Relaxed structures from a DFT study of C on Si's site next to Pt on Si's site in Si (Fd-3m)

They can include metastable forms, forms that only their symmetry keeps from distorting, and reference structures, such as a clean host or a free molecule. Many lattices were held, and may come from another functional. Learned potentials proposed many of the starting structures, and made any amorphous part.

A supercell with the defect (1 C, 1 Pt and 214 Si atoms, charge -1, net moment 1 μB), relaxed in r2SCAN:
216
Lattice="16.3327 0 0 0 0 16.3327 0 -16.3327 0" pbc="T T T"
Si 0.645 -15.79 0.51
Si 6.129 -15.655 0.679
Si 11.656 -15.746 0.674
Si 8.88 -12.963 0.683
Si 14.293 -12.961 0.661
Si 3.392 -12.946 0.67
Si 0.675 -10.21 0.678
Si 6.122 -10.209 0.682
Si 11.577 -10.218 0.682
Si 3.364 -7.452 0.686
Si 8.858 -7.482 0.686
Si 14.286 -7.474 0.685
Si 6.126 -4.766 0.684
Si 0.584 -4.661 0.676
Si 11.593 -4.738 0.699
Si 3.408 -2.045 0.683
Si 8.856 -2.049 0.686
C 14.108 -2.202 0.84
Si 15.393 -3.225 1.865
Si 13.071 -0.941 1.877
Si 10.267 -14.352 2.026
Si 15.659 -14.385 1.95
Si 4.759 -14.297 2.035
Si 2.036 -11.582 2.03
Si 7.499 -11.586 2.035
Si 12.944 -11.589 2.031
Si 10.212 -8.857 2.044
Si 4.742 -8.835 2.036
Si 15.649 -8.843 2.037
Si 1.977 -6.059 2.026
Si 7.482 -6.132 2.046
Si 4.766 -3.403 2.042
Si 2.016 -0.677 1.999
Si 7.491 -0.685 2.04
Si 12.918 -6.128 2.059
Si 10.199 -3.42 2.06
Si 14.289 -15.759 3.298
Si 0.674 -12.986 3.35
Si 0.587 -2.036 3.3
Si 3.39 -15.662 3.386
Si 8.863 -15.663 3.397
Si 11.582 -12.953 3.391
Si 6.126 -12.937 3.398
Si 3.393 -10.212 3.398
Si 8.849 -10.219 3.403
Si 14.295 -10.218 3.396
Si 0.669 -7.469 3.395
Si 6.112 -7.487 3.404
Si 11.567 -7.499 3.411
Si 3.381 -4.753 3.395
Si 8.835 -4.775 3.415
Si 14.286 -4.727 3.367
Si 11.595 -2.06 3.376
Si 6.127 -2.045 3.404
Si 12.95 -14.355 4.697
Si 2.041 -14.299 4.75
Si 15.659 -11.6 4.732
Si 15.638 -6.099 4.74
Si 1.978 -3.385 4.701
Si 10.231 -0.695 4.743
Si 15.653 -0.682 4.745
Si 7.495 -14.299 4.755
Si 4.765 -11.569 4.757
Si 10.219 -11.585 4.756
Si 12.934 -8.857 4.766
Si 2.033 -8.838 4.753
Si 7.484 -8.85 4.761
Si 4.747 -6.117 4.759
Si 10.207 -6.132 4.771
Si 7.482 -3.406 4.772
Si 12.919 -3.419 4.767
Si 4.756 -0.684 4.754
Si 0.676 -15.656 6.115
Si 6.126 -15.658 6.118
Si 11.582 -15.664 6.107
Si 14.292 -12.967 6.087
Si 3.399 -12.931 6.114
Si 8.852 -12.938 6.122
Si 0.676 -10.214 6.109
Si 6.123 -10.209 6.124
Si 11.573 -10.219 6.126
Si 3.392 -7.482 6.125
Si 8.843 -7.49 6.13
Si 14.289 -7.474 6.114
Si 0.669 -4.754 6.11
Si 6.111 -4.761 6.129
Si 11.566 -4.771 6.138
Si 3.366 -2.043 6.092
Si 8.86 -2.046 6.119
Si 14.289 -2.045 6.112
Si 4.764 -14.292 7.477
Si 10.223 -14.3 7.475
Si 15.653 -14.295 7.48
Si 2.04 -11.566 7.478
Si 7.49 -11.571 7.481
Si 12.941 -11.587 7.472
Si 10.211 -8.851 7.488
Si 4.761 -8.842 7.483
Si 15.648 -8.839 7.48
Si 2.031 -6.111 7.481
Si 7.481 -6.122 7.489
Si 12.931 -6.127 7.496
Si 4.74 -3.394 7.477
Si 10.21 -3.405 7.496
Si 15.648 -3.398 7.484
Si 2.035 -0.679 7.48
Si 7.493 -0.685 7.482
Si 12.937 -0.685 7.483
Si 3.402 -15.652 8.842
Si 8.86 -15.658 8.845
Si 14.294 -15.656 8.849
Si 0.678 -12.926 8.842
Si 6.126 -12.931 8.841
Si 11.579 -12.939 8.846
Si 3.399 -10.203 8.844
Si 8.849 -10.211 8.849
Si 14.292 -10.207 8.848
Si 6.12 -7.483 8.85
Si 6.122 -2.041 8.849
Si 0.671 -7.466 8.857
Si 11.569 -7.488 8.858
Si 3.388 -4.755 8.854
Si 8.845 -4.764 8.857
Si 14.29 -4.756 8.857
Si 0.673 -2.037 8.851
Si 11.577 -2.043 8.854
Si 2.041 -14.287 10.202
Si 7.496 -14.291 10.198
Si 12.935 -14.298 10.217
Si 4.766 -11.564 10.203
Si 10.218 -11.57 10.206
Si 15.649 -11.573 10.213
Si 2.037 -8.837 10.205
Si 7.487 -8.844 10.208
Si 12.937 -8.834 10.227
Si 4.759 -6.117 10.21
Si 10.213 -6.12 10.222
Si 15.649 -6.093 10.242
Si 2.03 -3.39 10.224
Si 7.494 -3.398 10.225
Si 12.939 -3.394 10.228
Si 4.758 -0.678 10.213
Si 10.22 -0.684 10.22
Si 15.652 -0.677 10.221
Si 6.137 -15.653 11.561
Si 11.583 -15.659 11.59
Si 0.683 -15.638 11.575
Si 3.406 -12.925 11.564
Si 8.851 -12.929 11.566
Si 14.3 -12.949 11.586
Si 0.677 -10.202 11.567
Si 6.123 -10.203 11.57
Si 11.576 -10.21 11.576
Si 3.393 -7.473 11.573
Si 8.847 -7.485 11.575
Si 14.284 -7.449 11.609
Si 6.12 -4.758 11.577
Si 11.576 -4.755 11.59
Si 0.666 -4.711 11.625
Si 3.388 -2.03 11.587
Si 8.878 -2.049 11.601
Si 14.288 -2.024 11.6
Si 4.786 -14.28 12.917
Si 10.211 -14.292 12.929
Si 2.042 -11.563 12.926
Si 7.494 -11.561 12.928
Si 12.936 -11.579 12.934
Si 4.761 -8.837 12.931
Si 10.219 -8.84 12.936
Si 15.65 -8.841 12.935
Si 2.033 -6.11 12.94
Si 7.489 -6.118 12.937
Si 4.755 -3.396 12.938
Si 7.493 -0.682 12.93
Si 15.639 -14.327 12.967
Si 12.943 -6.058 12.996
Si 10.264 -3.392 12.991
Si 15.656 -3.309 13.025
Si 2.029 -0.658 12.957
Si 12.96 -0.657 12.983
Si 8.852 -15.655 14.292
Si 3.428 -15.635 14.274
Si 11.584 -12.953 14.296
Si 0.686 -12.936 14.278
Si 6.136 -12.923 14.291
Si 3.4 -10.202 14.292
Si 8.857 -10.207 14.296
Si 14.293 -10.212 14.295
Si 0.671 -7.476 14.298
Si 6.121 -7.479 14.298
Si 11.576 -7.472 14.303
Si 8.859 -4.762 14.301
Si 3.384 -4.746 14.302
Si 6.128 -2.041 14.294
Si 14.407 -15.756 14.393
Si 14.286 -4.659 14.397
Si 11.654 -2.038 14.384
Si 0.643 -1.869 14.431
Si 2.033 -14.317 15.632
Si 12.963 -14.345 15.627
Si 4.76 -11.572 15.65
Si 15.657 -11.581 15.648
Si 4.765 -0.678 15.649
Si 7.494 -14.293 15.651
Si 10.222 -11.582 15.652
Si 2.035 -8.839 15.653
Si 7.49 -8.843 15.656
Si 12.935 -8.845 15.656
Si 4.752 -6.114 15.657
Si 10.227 -6.107 15.667
Si 15.649 -6.105 15.655
Si 2.013 -3.359 15.65
Si 7.489 -3.403 15.656
Si 10.215 -0.682 15.652
Si 13.07 -3.239 15.913
Pt 15.422 -0.952 15.926

A supercell with the defect (1 C, 1 Pt and 62 Si atoms, charge -1, net moment 1 μB), relaxed in r2SCAN:
64
Lattice="10.8884 0 0 0 0 10.8885 0 -10.8885 0" pbc="T T T"
Si 6.1 -10.339 0.531
Si 0.753 -10.291 0.677
Si 3.398 -7.501 0.672
Si 8.842 -7.486 0.685
Si 0.71 -4.745 0.697
Si 6.035 -4.678 0.676
Si 8.861 -2.053 0.694
C 3.223 -2.196 0.837
Si 4.512 -3.22 1.863
Si 2.184 -0.935 1.88
Si 4.766 -8.923 1.966
Si 10.239 -8.889 2.029
Si 7.435 -6.09 2.024
Si 7.473 -0.68 2.017
Si 2.042 -6.136 2.054
Si 10.208 -3.423 2.061
Si 3.399 -10.302 3.317
Si 6.037 -2.035 3.32
Si 8.848 -10.216 3.402
Si 0.68 -7.507 3.404
Si 6.112 -7.508 3.372
Si 8.82 -4.769 3.41
Si 3.406 -4.729 3.367
Si 0.71 -2.06 3.383
Si 2.059 -8.89 4.725
Si 4.747 -6.108 4.747
Si 7.434 -3.385 4.732
Si 7.483 -8.845 4.752
Si 10.206 -6.127 4.765
Si 2.04 -3.417 4.774
Si 4.766 -0.676 4.76
Si 10.229 -0.699 4.751
Si 0.693 -10.214 6.126
Si 6.119 -10.197 6.126
Si 3.399 -7.486 6.127
Si 8.835 -7.479 6.122
Si 0.676 -4.766 6.145
Si 6.108 -4.733 6.149
Si 3.392 -2.032 6.137
Si 8.841 -2.046 6.127
Si 4.742 -8.87 7.509
Si 10.223 -8.832 7.47
Si 2.055 -6.086 7.529
Si 7.479 -6.112 7.486
Si 10.235 -3.393 7.529
Si 2.061 -0.663 7.524
Si 7.479 -0.667 7.497
Si 4.758 -3.325 7.561
Si 8.864 -10.193 8.833
Si 6.12 -7.49 8.84
Si 3.515 -10.309 8.932
Si 0.697 -7.493 8.854
Si 8.842 -4.761 8.858
Si 3.397 -4.678 8.943
Si 0.751 -2.041 8.929
Si 6.093 -1.886 8.969
Si 2.072 -8.892 10.19
Si 7.481 -8.86 10.199
Si 4.767 -6.121 10.204
Si 10.229 -6.114 10.225
Si 7.466 -3.369 10.211
Si 10.21 -0.677 10.203
Si 2.184 -3.238 10.464
Pt 4.556 -0.941 10.466

A supercell with the defect (1 C, 1 Pt and 62 Si atoms, charge -1, net moment 1 μB), relaxed in HSE06:
64
Lattice="10.8884 0 0 0 0 10.8885 0 -10.8885 0" pbc="T T T"
Si 6.102 -10.346 0.525
Si 0.756 -10.293 0.677
Si 3.399 -7.502 0.672
Si 8.841 -7.488 0.685
Si 0.71 -4.747 0.698
Si 6.032 -4.677 0.677
Si 8.863 -2.054 0.696
C 3.222 -2.2 0.84
Si 4.507 -3.222 1.864
Si 2.186 -0.94 1.879
Si 4.766 -8.93 1.961
Si 10.24 -8.89 2.028
Si 7.434 -6.09 2.023
Si 7.473 -0.683 2.015
Si 2.042 -6.139 2.054
Si 10.208 -3.426 2.063
Si 3.398 -10.305 3.315
Si 6.035 -2.037 3.318
Si 8.846 -10.218 3.399
Si 0.679 -7.509 3.405
Si 6.109 -7.511 3.369
Si 8.817 -4.77 3.411
Si 3.403 -4.732 3.369
Si 0.71 -2.062 3.385
Si 2.06 -8.89 4.724
Si 7.485 -8.843 4.749
Si 4.749 -6.108 4.747
Si 7.433 -3.385 4.732
Si 10.206 -6.126 4.764
Si 2.041 -3.418 4.777
Si 4.766 -0.676 4.759
Si 10.227 -0.697 4.75
Si 0.692 -10.215 6.125
Si 6.12 -10.195 6.123
Si 3.399 -7.486 6.127
Si 8.835 -7.478 6.122
Si 0.675 -4.766 6.147
Si 3.392 -2.032 6.137
Si 8.84 -2.046 6.128
Si 6.105 -4.729 6.152
Si 4.744 -8.868 7.507
Si 10.226 -8.829 7.469
Si 2.057 -6.084 7.529
Si 7.479 -6.109 7.486
Si 10.236 -3.391 7.531
Si 2.062 -0.662 7.522
Si 7.482 -0.661 7.495
Si 4.759 -3.317 7.567
Si 8.868 -10.192 8.832
Si 6.121 -7.489 8.839
Si 3.514 -10.309 8.929
Si 0.698 -7.491 8.855
Si 8.839 -4.757 8.86
Si 3.397 -4.676 8.945
Si 0.754 -2.041 8.931
Si 6.095 -1.875 8.974
Si 2.074 -8.892 10.189
Si 7.482 -8.86 10.195
Si 4.767 -6.12 10.204
Si 10.226 -6.112 10.223
Si 7.464 -3.364 10.214
Si 10.212 -0.677 10.203
Si 2.186 -3.238 10.467
Pt 4.546 -0.947 10.471

A supercell with the defect (1 C, 1 Pt and 62 Si atoms, charge -1, net moment 1 μB), relaxed in PBEsol:
64
Lattice="10.8884 0 0 0 0 10.8885 0 -10.8885 0" pbc="T T T"
Si 6.089 -10.342 0.526
Si 0.75 -10.292 0.68
Si 3.395 -7.498 0.672
Si 8.838 -7.484 0.689
Si 0.713 -4.74 0.694
Si 6.032 -4.674 0.675
Si 8.855 -2.05 0.693
C 3.223 -2.184 0.826
Si 4.519 -3.201 1.845
Si 2.182 -0.934 1.874
Si 4.762 -8.924 1.965
Si 10.239 -8.887 2.028
Si 7.431 -6.086 2.022
Si 7.469 -0.675 2.019
Si 2.043 -6.13 2.055
Si 10.206 -3.422 2.059
Si 3.395 -10.307 3.315
Si 6.035 -2.034 3.317
Si 8.853 -10.216 3.408
Si 0.682 -7.506 3.404
Si 6.112 -7.51 3.37
Si 8.819 -4.77 3.41
Si 3.418 -4.719 3.357
Si 0.714 -2.061 3.379
Si 2.061 -8.891 4.724
Si 4.747 -6.107 4.744
Si 7.431 -3.383 4.729
Si 7.484 -8.843 4.752
Si 10.209 -6.127 4.764
Si 2.044 -3.419 4.769
Si 4.767 -0.676 4.762
Si 10.238 -0.705 4.754
Si 0.698 -10.212 6.132
Si 6.119 -10.195 6.126
Si 3.396 -7.486 6.127
Si 8.832 -7.475 6.12
Si 0.679 -4.766 6.143
Si 6.108 -4.732 6.148
Si 3.389 -2.03 6.136
Si 8.839 -2.049 6.125
Si 4.739 -8.875 7.514
Si 10.22 -8.829 7.468
Si 2.058 -6.084 7.53
Si 7.477 -6.112 7.487
Si 10.235 -3.392 7.528
Si 2.066 -0.663 7.536
Si 7.476 -0.669 7.495
Si 4.756 -3.324 7.56
Si 8.86 -10.192 8.832
Si 6.119 -7.491 8.84
Si 0.704 -7.499 8.851
Si 8.847 -4.767 8.858
Si 3.394 -4.675 8.946
Si 0.748 -2.042 8.932
Si 3.542 -10.331 8.953
Si 6.084 -1.881 8.968
Si 2.079 -8.904 10.19
Si 7.476 -8.861 10.203
Si 4.767 -6.121 10.203
Si 10.237 -6.119 10.231
Si 7.463 -3.369 10.207
Si 10.205 -0.675 10.203
Si 2.184 -3.23 10.46
Pt 4.544 -0.972 10.492

A supercell with the defect (1 C, 1 Pt and 62 Si atoms, charge -1, net moment 1 μB), relaxed in RPBE:
64
Lattice="10.8884 0 0 0 0 10.8885 0 -10.8885 0" pbc="T T T"
Si 6.102 -10.334 0.533
Si 0.751 -10.29 0.68
Si 3.398 -7.5 0.672
Si 8.84 -7.485 0.688
Si 0.709 -4.746 0.695
Si 6.034 -4.675 0.676
Si 8.859 -2.051 0.694
C 3.211 -2.2 0.842
Si 4.517 -3.215 1.859
Si 2.177 -0.933 1.884
Si 4.766 -8.923 1.967
Si 10.239 -8.888 2.028
Si 7.432 -6.088 2.022
Si 7.473 -0.677 2.02
Si 2.043 -6.135 2.055
Si 10.206 -3.423 2.06
Si 3.396 -10.303 3.316
Si 6.037 -2.035 3.318
Si 8.851 -10.216 3.405
Si 0.681 -7.506 3.405
Si 6.11 -7.508 3.37
Si 8.818 -4.769 3.41
Si 3.414 -4.727 3.364
Si 0.709 -2.061 3.385
Si 2.061 -8.89 4.725
Si 4.747 -6.109 4.747
Si 7.431 -3.383 4.731
Si 7.484 -8.843 4.75
Si 10.207 -6.126 4.764
Si 2.043 -3.419 4.772
Si 4.766 -0.676 4.76
Si 10.232 -0.701 4.753
Si 0.695 -10.213 6.128
Si 6.119 -10.194 6.123
Si 3.397 -7.485 6.126
Si 8.834 -7.476 6.121
Si 0.678 -4.766 6.145
Si 6.106 -4.732 6.148
Si 3.39 -2.031 6.136
Si 8.841 -2.048 6.125
Si 4.741 -8.87 7.509
Si 10.223 -8.829 7.469
Si 2.059 -6.085 7.53
Si 7.478 -6.11 7.486
Si 10.235 -3.392 7.529
Si 2.062 -0.662 7.528
Si 7.482 -0.665 7.491
Si 4.758 -3.324 7.56
Si 8.864 -10.191 8.832
Si 6.12 -7.489 8.839
Si 3.526 -10.316 8.935
Si 0.701 -7.495 8.854
Si 8.845 -4.764 8.858
Si 3.394 -4.676 8.943
Si 0.749 -2.042 8.929
Si 6.098 -1.886 8.96
Si 2.076 -8.899 10.189
Si 7.481 -8.858 10.2
Si 4.766 -6.12 10.204
Si 10.231 -6.118 10.228
Si 7.466 -3.369 10.209
Si 10.208 -0.676 10.203
Si 2.178 -3.24 10.46
Pt 4.548 -0.962 10.482
